Relaxed surfaces of SiTi15O32 (P1)

Miller indices refer to the conventional cell with roughly a = 5.5 Å, b = 7.5 Å, c = 14.1 Å, alpha = 82.3°, beta = 85.9°, gamma = 69.9°. A slab's termination, or an adsorbate's site, needn't be the most stable one. Unless it was free, the lattice is the bulk crystal's, which may come from another functional.

A (001) slab with NH3 added as an adsorbate (3 H, 1 N, 64 O, 2 Si and 30 Ti atoms), relaxed in r2SCAN+U with the first 28 atoms held:
100
Lattice="-2.8688 7.0698 0 -8.0632 -7.0698 0 0 0 27.5817" pbc="T T F"
O -7.554 -3.26 6.119
O -4.957 3.809 6.119
O -6.262 0.283 6.155
O -0.796 0.283 6.155
O -4.874 -2.23 6.716
O -9.047 1.301 6.741
O -3.582 1.302 6.742
O -2.278 4.839 6.716
Ti -6.021 -3.818 6.904
Ti -10.204 -0.278 6.922
Ti -4.738 -0.277 6.922
Ti -3.424 3.252 6.904
Ti -8.638 -2.853 7.588
O -8.363 -0.955 7.559
O -2.897 -0.955 7.559
Ti -7.355 0.681 7.646
Ti -1.89 0.681 7.646
O -7.068 2.585 7.564
O -1.601 2.585 7.562
Ti -6.041 4.216 7.589
O -6.863 -3.501 8.452
O -5.571 0.025 8.487
O -0.105 0.027 8.486
O -4.266 3.57 8.452
O -8.93 -2.738 9.63
O -3.464 -2.738 9.63
O -7.659 0.781 9.661
O -2.193 0.781 9.661
Ti -7.253 -3.358 10.414
Ti -6.001 0.184 10.42
Ti -0.55 0.185 10.419
Ti -4.654 3.711 10.414
O -7.562 -5.265 10.534
O -6.231 -1.722 10.518
O -4.962 1.805 10.531
O -3.636 5.348 10.519
O -5.504 -4.003 11.079
O -9.69 -0.469 11.128
O -4.224 -0.468 11.132
O -2.907 3.066 11.085
Ti -9.935 -2.366 11.185
Ti -4.47 -2.37 11.185
Ti -8.713 1.171 11.277
Ti -3.251 1.177 11.307
O -8.204 -2.988 11.991
O -1.536 0.545 12.041
O -6.985 0.554 12.038
O -5.606 4.072 11.996
O -4.747 -2.307 13.127
O -2.153 4.76 13.129
O -9.046 1.326 13.176
O -3.596 1.331 13.201
Ti -8.466 -2.914 13.949
Ti -7.223 0.655 13.939
Ti -1.775 0.654 13.95
Ti -5.861 4.157 13.95
O -8.669 -4.853 14.054
O -7.463 -1.256 14.067
O -1.997 -1.258 14.074
O -6.072 2.221 14.098
O -8.002 -7.015 14.583
Si -7.087 -5.429 14.642
O -6.743 -3.625 14.575
Ti -5.697 -1.897 14.649
O -5.41 0.055 14.615
O -4.147 3.454 14.608
Si -4.493 1.651 14.714
Ti -3.091 5.171 14.658
O -8.437 1.083 15.4
O -2.955 1.095 15.419
O -9.525 -2.519 15.498
O -4.059 -2.495 15.494
O -7.547 -5.25 16.393
O -4.931 1.822 16.47
O -6.198 -1.781 16.571
O -3.579 5.338 16.583
Ti -8.646 1.164 17.391
Ti -3.226 1.192 17.434
Ti -9.967 -2.354 17.547
Ti -4.476 -2.358 17.502
O -8.941 -0.737 17.528
O -3.475 -0.714 17.534
O -7.636 2.809 17.465
O -2.182 2.82 17.516
Ti -8.402 -4.934 17.936
Ti -7.096 -1.429 18.059
Ti -1.63 -1.375 18.061
Ti -5.834 2.149 18.096
O -6.935 0.513 18.162
O -1.45 0.56 18.197
O -8.234 -3.005 18.287
O -5.622 4.101 18.25
O -6.885 -5.454 18.809
O -4.291 1.579 18.876
O -5.594 -1.965 18.953
O -3.015 5.137 18.968
H -7.703 2.508 20.145
N -6.695 2.371 20.188
H -6.509 1.531 20.725
H -6.292 3.159 20.682

A (001) slab with NH3 added as an adsorbate (3 H, 1 N, 64 O, 2 Si and 30 Ti atoms), relaxed in r2SCAN+U with the first 28 atoms held:
100
Lattice="-2.8688 7.0698 0 -8.0632 -7.0698 0 0 0 27.5817" pbc="T T F"
O -7.554 -3.26 6.119
O -4.957 3.809 6.119
O -6.262 0.283 6.155
O -0.796 0.283 6.155
O -4.874 -2.23 6.716
O -9.047 1.301 6.741
O -3.582 1.302 6.742
O -2.278 4.839 6.716
Ti -6.021 -3.818 6.904
Ti -10.204 -0.278 6.922
Ti -4.738 -0.277 6.922
Ti -3.424 3.252 6.904
Ti -8.638 -2.853 7.588
O -8.363 -0.955 7.559
O -2.897 -0.955 7.559
Ti -7.355 0.681 7.646
Ti -1.89 0.681 7.646
O -7.068 2.585 7.564
O -1.601 2.585 7.562
Ti -6.041 4.216 7.589
O -6.863 -3.501 8.452
O -5.571 0.025 8.487
O -0.105 0.027 8.486
O -4.266 3.57 8.452
O -8.93 -2.738 9.63
O -3.464 -2.738 9.63
O -7.659 0.781 9.661
O -2.193 0.781 9.661
Ti -7.276 -3.353 10.406
Ti -6.004 0.178 10.421
Ti -0.525 0.173 10.408
Ti -4.646 3.717 10.412
O -7.56 -5.266 10.531
O -6.234 -1.725 10.515
O -4.957 1.805 10.531
O -3.632 5.346 10.519
O -5.504 -4.004 11.083
O -9.691 -0.469 11.131
O -4.225 -0.469 11.122
O -2.904 3.066 11.091
Ti -9.937 -2.368 11.244
Ti -4.477 -2.376 11.178
Ti -8.709 1.181 11.279
Ti -3.249 1.173 11.271
O -8.209 -2.992 11.993
O -6.989 0.542 12.034
O -1.517 0.53 12.032
O -5.599 4.081 11.991
O -4.738 -2.302 13.119
O -9.047 1.314 13.18
O -3.57 1.314 13.184
O -2.154 4.762 13.172
Ti -7.225 0.638 13.94
Ti -1.724 0.629 13.906
Ti -5.851 4.159 13.933
Ti -8.512 -2.908 13.957
O -8.656 -4.86 14.054
O -7.468 -1.269 14.069
O -1.989 -1.266 14.097
O -6.07 2.216 14.053
O -8.003 -7.017 14.621
O -6.724 -3.629 14.565
Ti -5.715 -1.943 14.634
O -5.408 0.053 14.59
Si -4.495 1.637 14.634
O -4.147 3.432 14.597
Si -7.07 -5.422 14.65
Ti -3.121 5.162 14.819
O -8.425 1.07 15.406
O -2.949 1.091 15.405
O -9.501 -2.547 15.528
O -4.062 -2.522 15.484
O -7.515 -5.212 16.396
O -4.933 1.803 16.413
O -6.182 -1.782 16.572
O -3.571 5.268 16.671
Ti -3.069 1.115 17.308
Ti -8.68 1.117 17.417
Ti -4.449 -2.35 17.473
O -8.921 -0.746 17.521
O -3.448 -0.746 17.516
O -7.616 2.772 17.452
O -2.218 2.813 17.57
Ti -1.981 4.744 17.572
Ti -8.387 -4.884 17.931
Ti -5.875 2.133 17.887
Ti -7.082 -1.449 18.07
O -1.413 0.561 18.068
O -6.926 0.526 18.213
O -5.625 3.991 18.238
O -8.207 -3.001 18.296
Ti -1.721 -1.382 18.512
O -6.922 -5.503 18.81
O -5.543 -1.927 18.936
O -4.314 1.441 18.89
O -2.929 5.178 19.075
H -4.269 0.688 19.499
N -2.551 -1.081 20.223
H -3.472 -1.419 20.475
H -1.995 -0.946 21.057

A (001) slab with NH3 added as an adsorbate (3 H, 1 N, 64 O, 2 Si and 30 Ti atoms), relaxed in r2SCAN+U with the first 28 atoms held:
100
Lattice="-2.8688 7.0698 0 -8.0632 -7.0698 0 0 0 27.5817" pbc="T T F"
O -7.554 -3.26 6.119
O -4.957 3.809 6.119
O -6.262 0.283 6.155
O -0.796 0.283 6.155
O -4.874 -2.23 6.716
O -9.047 1.301 6.741
O -3.582 1.302 6.742
O -2.278 4.839 6.716
Ti -6.021 -3.818 6.904
Ti -10.204 -0.278 6.922
Ti -4.738 -0.277 6.922
Ti -3.424 3.252 6.904
Ti -8.638 -2.853 7.588
O -8.363 -0.955 7.559
O -2.897 -0.955 7.559
Ti -7.355 0.681 7.646
Ti -1.89 0.681 7.646
O -7.068 2.585 7.564
O -1.601 2.585 7.562
Ti -6.041 4.216 7.589
O -6.863 -3.501 8.452
O -5.571 0.025 8.487
O -0.105 0.027 8.486
O -4.266 3.57 8.452
O -8.93 -2.738 9.63
O -3.464 -2.738 9.63
O -7.659 0.781 9.661
O -2.193 0.781 9.661
Ti -7.262 -3.356 10.411
Ti -6.004 0.181 10.421
Ti -0.535 0.179 10.419
Ti -4.651 3.714 10.413
O -7.561 -5.265 10.534
O -6.233 -1.725 10.516
O -4.961 1.806 10.532
O -3.633 5.346 10.517
O -5.504 -4.004 11.083
O -9.69 -0.469 11.129
O -4.225 -0.468 11.122
O -2.905 3.067 11.087
Ti -9.936 -2.368 11.208
Ti -4.473 -2.372 11.181
Ti -8.709 1.176 11.281
Ti -3.246 1.173 11.278
O -8.211 -2.99 11.994
O -6.992 0.539 12.036
O -1.525 0.534 12.037
O -5.602 4.083 11.992
O -4.745 -2.305 13.122
O -9.047 1.316 13.182
O -3.581 1.321 13.178
O -2.159 4.767 13.154
Ti -7.226 0.641 13.944
Ti -1.755 0.641 13.936
Ti -5.861 4.153 13.942
Ti -8.49 -2.915 13.953
O -6.064 2.211 14.049
O -8.663 -4.859 14.056
O -7.471 -1.267 14.073
O -2.001 -1.263 14.096
O -6.738 -3.628 14.569
Ti -5.705 -1.926 14.643
O -5.408 0.045 14.589
O -10.873 0.05 14.607
Si -4.487 1.636 14.644
O -4.146 3.444 14.592
Si -7.077 -5.428 14.65
Ti -3.105 5.164 14.726
O -8.425 1.082 15.41
O -2.96 1.098 15.4
O -9.523 -2.531 15.515
O -4.074 -2.546 15.489
O -7.533 -5.235 16.393
O -4.948 1.808 16.393
O -6.196 -1.783 16.575
O -3.588 5.307 16.646
Ti -3.182 1.149 17.388
Ti -8.671 1.153 17.425
Ti -4.475 -2.373 17.499
O -3.452 -0.755 17.469
O -8.934 -0.743 17.538
O -7.652 2.792 17.512
O -2.202 2.816 17.527
Ti -1.931 4.724 17.561
Ti -8.412 -4.915 17.922
Ti -5.812 2.107 17.931
Ti -7.091 -1.431 18.068
Ti -1.663 -1.404 18.222
O -6.934 0.528 18.19
O -1.458 0.558 18.151
O -8.222 -3.008 18.285
O -5.633 4.027 18.264
O -6.941 -5.503 18.814
O -4.325 1.513 18.812
O -5.566 -1.924 18.95
O -2.979 5.125 19.025
H -3.3 -0.228 20.135
N -2.596 -0.955 20.244
H -3.06 -1.767 20.635
H -1.902 -0.633 20.908

A (001) slab (64 O, 2 Si and 30 Ti atoms), relaxed in r2SCAN+U with the first 28 atoms held:
96
Lattice="-2.8688 7.0698 0 -8.0632 -7.0698 0 0 0 27.5817" pbc="T T F"
O -7.554 -3.26 6.119
O -4.957 3.809 6.119
O -6.262 0.283 6.155
O -0.796 0.283 6.155
O -4.874 -2.23 6.716
O -9.047 1.301 6.741
O -3.582 1.302 6.742
O -2.278 4.839 6.716
Ti -6.021 -3.818 6.904
Ti -10.204 -0.278 6.922
Ti -4.738 -0.277 6.922
Ti -3.424 3.252 6.904
Ti -8.638 -2.853 7.588
O -8.363 -0.955 7.559
O -2.897 -0.955 7.559
Ti -7.355 0.681 7.646
Ti -1.89 0.681 7.646
O -7.068 2.585 7.564
O -1.601 2.585 7.562
Ti -6.041 4.216 7.589
O -6.863 -3.501 8.452
O -5.571 0.025 8.487
O -0.105 0.027 8.486
O -4.266 3.57 8.452
O -8.93 -2.738 9.63
O -3.464 -2.738 9.63
O -7.659 0.781 9.661
O -2.193 0.781 9.661
Ti -7.254 -3.357 10.415
Ti -6.005 0.181 10.423
Ti -0.539 0.181 10.422
Ti -4.656 3.712 10.415
O -7.561 -5.265 10.534
O -6.231 -1.724 10.516
O -4.963 1.805 10.533
O -3.634 5.346 10.516
O -5.503 -4.004 11.083
O -9.691 -0.469 11.127
O -4.225 -0.469 11.127
O -2.906 3.065 11.083
Ti -9.935 -2.37 11.188
Ti -4.469 -2.37 11.187
Ti -8.71 1.173 11.281
Ti -3.244 1.173 11.281
O -8.205 -2.989 11.993
O -6.995 0.54 12.037
O -1.529 0.539 12.038
O -5.607 4.081 11.993
O -4.753 -2.309 13.131
O -2.156 4.761 13.131
O -9.05 1.321 13.183
O -3.584 1.321 13.182
Ti -7.236 0.647 13.947
Ti -1.77 0.647 13.947
Ti -8.472 -2.916 13.954
Ti -5.874 4.154 13.954
O -8.67 -4.858 14.058
O -7.472 -1.261 14.078
O -2.006 -1.262 14.079
O -6.072 2.212 14.058
O -6.748 -3.626 14.582
O -10.875 0.048 14.594
O -5.409 0.048 14.593
O -4.15 3.444 14.583
Si -7.086 -5.429 14.654
Ti -5.696 -1.905 14.662
Si -4.489 1.641 14.654
Ti -3.098 5.164 14.662
O -8.435 1.09 15.412
O -2.969 1.089 15.412
O -9.537 -2.524 15.502
O -4.071 -2.524 15.502
O -7.557 -5.249 16.399
O -4.959 1.821 16.399
O -6.208 -1.763 16.586
O -3.61 5.307 16.587
Ti -8.685 1.167 17.428
Ti -3.219 1.167 17.428
O -8.96 -0.733 17.534
O -3.494 -0.733 17.535
O -7.68 2.814 17.52
O -2.214 2.814 17.519
Ti -4.515 -2.356 17.55
Ti -1.918 4.715 17.552
Ti -8.432 -4.933 17.936
Ti -5.835 2.137 17.936
Ti -7.12 -1.41 18.074
Ti -1.654 -1.41 18.074
O -6.949 0.544 18.174
O -1.483 0.544 18.173
O -8.248 -3.006 18.267
O -5.65 4.064 18.266
O -6.952 -5.493 18.816
O -4.354 1.577 18.816
O -5.623 -1.932 18.967
O -3.027 5.139 18.968
